Relaxed structures: I4/mmm In(110) on R-3c LaCuO3(01-12)

5 cells of In(110) on 2 of LaCuO3(01-12), with [1-13] along [2-201]; the film is strained by +4.5% and +2.5% in the plane and −5.3% along its normal. The learned potential PET-MAD placed the film on the substrate, for up to three pairs of terminations. DFT then relaxed up to 6 Å on each side of the interface, with the rest of the substrate held and the rest of the film rigid, and the same atoms of each slab alone.

The interface (Cu12In25La12O36), relaxed in r2SCAN+rVV10:
85
Lattice="5.4009 5.4696 0 -5.4009 5.4696 0 0 0 34.56" pbc="T T F"
O -0.026 0.293 6.712
O -0.026 5.763 6.712
O -2.746 7.923 6.723
O 2.654 7.923 6.723
La -0.2 2.618 7.145
La -2.909 5.591 7.145
La 2.492 5.591 7.145
La -0.2 8.088 7.145
O 1.125 3.992 8.619
O -1.573 4.218 8.61
O 3.828 4.218 8.61
O 1.125 9.461 8.619
Cu 2.584 2.756 8.815
Cu -0.118 5.45 8.816
Cu 5.283 5.45 8.816
Cu 2.584 8.226 8.815
O -1.359 1.467 8.963
O -4.061 6.737 8.972
O 1.34 6.737 8.972
O -1.359 6.937 8.963
O -2.783 2.992 10.759
O 2.618 2.992 10.759
O -0.094 5.214 10.764
O -0.094 10.683 10.764
La -0.119 2.738 10.865
La -2.817 5.464 10.864
La 2.583 5.464 10.864
La -0.119 8.207 10.865
O 1.176 1.473 12.524
O -1.518 6.742 12.483
O 3.88 6.739 12.509
O 1.178 6.942 12.55
Cu 2.636 2.722 12.723
Cu -0.081 5.485 12.728
Cu 5.329 5.476 12.72
Cu 2.634 8.199 12.724
O -1.329 4.016 12.907
O -4.023 4.196 12.933
O 1.372 4.197 12.947
O -1.336 9.489 12.918
La -0.017 2.697 14.525
La -2.719 5.436 14.621
La 2.639 5.488 14.594
La -0.063 8.218 14.566
O -0.05 0.326 14.664
O -0.125 5.829 14.691
O -2.676 7.814 14.673
O 2.733 7.891 14.676
O 1.101 3.868 16.422
O 1.104 9.316 16.502
O 3.809 4.364 16.554
Cu -2.682 2.753 16.699
Cu -5.385 5.472 16.695
Cu -0.005 5.496 16.731
Cu -2.677 8.211 16.685
O -1.601 4.385 16.786
O 1.545 6.627 17.142
O -1.179 1.578 17.233
O -3.882 6.658 17.162
O -1.176 7.076 17.39
In 0.258 2.815 18.114
In 2.989 5.496 18.202
In 0.369 8.21 18.23
In -2.484 5.579 18.335
In 1.692 3.957 20.354
In -3.753 3.952 20.555
In 4.456 5.244 21.073
In -1.106 2.836 21.17
In -2.463 6.902 21.175
In 0.428 6.433 21.268
In -1.013 1.229 23.893
In 3.308 3.417 23.893
In 0.067 4.511 23.893
In -3.173 5.604 23.893
In 1.148 7.792 23.893
In 1.149 2.317 26.104
In -2.092 3.411 26.104
In 2.229 5.599 26.104
In -1.012 6.693 26.104
In 0.069 9.975 26.104
In -1.012 1.228 28.315
In 3.309 3.415 28.315
In 0.069 4.509 28.315
In -3.172 5.603 28.315
In 1.149 7.791 28.315

The strained slab of I4/mmm In(110) alone (In25), relaxed in r2SCAN+rVV10:
25
Lattice="5.4009 5.4696 0 -5.4009 5.4696 0 0 0 22.4" pbc="T T F"
In -1.025 1.263 6.52
In 3.291 3.494 6.498
In 0.06 4.49 6.503
In -3.176 5.594 6.512
In 1.15 7.862 6.516
In -1.013 6.734 8.82
In 1.174 2.336 8.88
In -2.079 3.447 8.928
In 2.203 5.646 8.883
In 0.055 10.017 8.906
In -0.988 1.264 11.213
In 3.333 3.452 11.213
In 0.092 4.546 11.213
In -3.148 5.64 11.213
In 1.172 7.828 11.213
In 1.174 2.353 13.423
In -2.067 3.447 13.423
In 2.254 5.634 13.423
In -0.987 6.728 13.423
In 0.093 10.01 13.423
In -0.987 1.263 15.634
In 3.334 3.451 15.634
In 0.094 4.545 15.634
In -3.147 5.638 15.634
In 1.174 7.826 15.634
